Relaxed structures: Fr2AgGaF6

In Fr2AgGaF6, one Ga atom in 4 was replaced by Cd or Pb. All runs used one cell of 40 atoms, in which the atoms and the lattice relaxed.

Cd substituting for Ga in Fr2AgGaF6 (Fm-3m), 1 in 4, spin-polarized, relaxed in r2SCAN:
{"group": "Pm-3m", "cell": {"a": 8.928}, "sites": [["Ag", "1a", 0, 0, 0], ["Ag", "3c", 0, 0.5, 0.5], ["Cd", "1b", 0.5, 0.5, 0.5], ["F", "6e", 0, 0, 0.2845], ["F", "6f", 0.2489, 0.5, 0.5], ["F", "12h", 0, 0.2139, 0.5], ["Fr", "8g", 0.2486, 0.2486, 0.2486], ["Ga", "3d", 0, 0, 0.5]]}

Cd substituting for Ga in Fr2AgGaF6 (Fm-3m), 1 in 4, spin-polarized, relaxed in PBEsol (doubtful):
{"group": "Pm-3m", "cell": {"a": 8.879}, "sites": [["Ag", "1a", 0, 0, 0], ["Ag", "3c", 0, 0.5, 0.5], ["Cd", "1b", 0.5, 0.5, 0.5], ["F", "6e", 0, 0, 0.2822], ["F", "6f", 0.2482, 0.5, 0.5], ["F", "12h", 0, 0.2157, 0.5], ["Fr", "8g", 0.2489, 0.2489, 0.2489], ["Ga", "3d", 0, 0, 0.5]]}

Pb substituting for Ga in Fr2AgGaF6 (Fm-3m), 1 in 4, spin-polarized, relaxed in r2SCAN:
{"group": "Pm-3m", "cell": {"a": 9.027}, "sites": [["Ag", "1a", 0, 0, 0], ["Ag", "3c", 0, 0.5, 0.5], ["F", "6e", 0, 0, 0.2845], ["F", "6f", 0.2413, 0.5, 0.5], ["F", "12h", 0, 0.2109, 0.5], ["Fr", "8g", 0.2453, 0.2453, 0.2453], ["Ga", "3d", 0, 0, 0.5], ["Pb", "1b", 0.5, 0.5, 0.5]]}

Pb substituting for Ga in Fr2AgGaF6 (Fm-3m), 1 in 4, spin-polarized, relaxed in PBEsol:
{"group": "Pm-3m", "cell": {"a": 8.984}, "sites": [["Ag", "1a", 0, 0, 0], ["Ag", "3c", 0, 0.5, 0.5], ["F", "6e", 0, 0, 0.2823], ["F", "6f", 0.2395, 0.5, 0.5], ["F", "12h", 0, 0.2127, 0.5], ["Fr", "8g", 0.2452, 0.2452, 0.2452], ["Ga", "3d", 0, 0, 0.5], ["Pb", "1b", 0.5, 0.5, 0.5]]}
